Relaxed structures: P63/mmc Mg(0001) on I4/mmm BaO2(001)

5 cells of Mg(0001) on 3 of BaO2(001), with [1-100] along [110]; the film is strained by +2.4% and −1.5% in the plane and −0.1% along its normal. The learned potential PET-MAD placed the film on the substrate, for up to three pairs of terminations. DFT then relaxed up to 6 Å on each side of the interface, with the rest of the substrate held and the rest of the film rigid, and the same atoms of each slab alone.

The interface (Ba18Mg25O36), relaxed in r2SCAN+rVV10:
79
Lattice="3.7904 3.7904 0 -7.5807 3.7904 0 0 0 44.8" pbc="T T F"
O -3.794 3.781 6.514
O -0.004 3.781 6.514
O -3.794 7.572 6.514
Ba -1.901 1.881 7.272
Ba -5.691 5.672 7.272
Ba -1.901 5.672 7.272
O -3.797 3.783 8.008
O -0.006 3.783 8.008
O -3.797 7.573 8.008
O -1.898 1.897 9.911
O 1.892 1.897 9.911
O -1.898 5.687 9.911
Ba -3.794 3.784 10.652
Ba -0.003 3.784 10.652
Ba -3.794 7.574 10.652
O -1.895 1.895 11.39
O 1.895 1.895 11.39
O -1.895 5.686 11.39
O 0 0 13.306
O -3.79 3.79 13.306
O 0 3.79 13.306
Ba -1.895 1.895 14.051
Ba 1.895 1.895 14.051
Ba -1.895 5.686 14.051
O 0 0 14.796
O -3.79 3.79 14.796
O 0 3.79 14.796
O -1.895 1.895 16.713
O 1.895 1.895 16.713
O -1.895 5.686 16.713
Ba 0 0 17.457
Ba -3.79 3.79 17.457
Ba 0 3.79 17.457
O -1.895 1.895 18.203
O 1.895 1.895 18.203
O -1.895 5.686 18.203
O 0 0 20.119
O -3.79 3.79 20.119
O 0 3.79 20.119
Ba -1.885 1.856 20.81
Ba -1.904 5.719 20.835
Ba -5.684 5.681 21.009
O -0.005 0.002 21.608
O -3.713 3.75 21.59
O -0.069 3.815 21.583
O -5.669 5.666 23.607
Ba -0.012 3.588 24.1
Ba -3.817 3.941 24.119
O -1.745 5.734 24.312
O -2.049 1.851 24.394
Ba -3.792 7.538 24.384
Mg -2.277 1.648 26.329
Mg -1.559 5.578 26.283
O -0.065 4.359 26.622
O -3.428 5.826 26.765
O -0.486 1.295 26.942
Mg -4.014 4.328 27.83
Mg -0.084 2.937 27.884
Mg -3.546 7.388 27.895
Mg -5.281 2.898 30.389
Mg -2.21 3.658 30.448
Mg 0.817 4.447 30.532
Mg 0.043 1.404 30.634
Mg -4.54 5.939 30.568
Mg -1.681 1.916 33.174
Mg 1.351 2.674 33.174
Mg -3.955 4.19 33.174
Mg -0.923 4.948 33.174
Mg -3.197 7.222 33.174
Mg 0.051 1.37 35.764
Mg -5.256 2.886 35.764
Mg -2.224 3.644 35.764
Mg 0.809 4.402 35.764
Mg -4.498 5.919 35.764
Mg -1.682 1.914 38.375
Mg 1.35 2.672 38.375
Mg -3.956 4.189 38.375
Mg -0.924 4.947 38.375
Mg -3.198 7.221 38.375

The strained slab of P63/mmc Mg(0001) alone (Mg25), relaxed in r2SCAN+rVV10:
25
Lattice="3.7904 3.7904 0 -7.5807 3.7904 0 0 0 24" pbc="T T F"
Mg -1.679 1.929 6.751
Mg 1.354 2.687 6.752
Mg -3.953 4.203 6.752
Mg -0.921 4.961 6.752
Mg -3.195 7.235 6.753
Mg 0.047 1.392 9.41
Mg -5.259 2.908 9.411
Mg -2.227 3.666 9.41
Mg 0.806 4.424 9.41
Mg -4.501 5.94 9.41
Mg -1.676 1.934 11.998
Mg 1.357 2.692 11.998
Mg -3.95 4.209 11.998
Mg -0.918 4.967 11.998
Mg -3.192 7.241 11.998
Mg 0.056 1.389 14.588
Mg -5.251 2.905 14.588
Mg -2.218 3.663 14.588
Mg 0.814 4.421 14.588
Mg -4.493 5.937 14.588
Mg -1.677 1.933 17.2
Mg 1.355 2.691 17.2
Mg -3.951 4.207 17.2
Mg -0.919 4.965 17.2
Mg -3.193 7.24 17.2
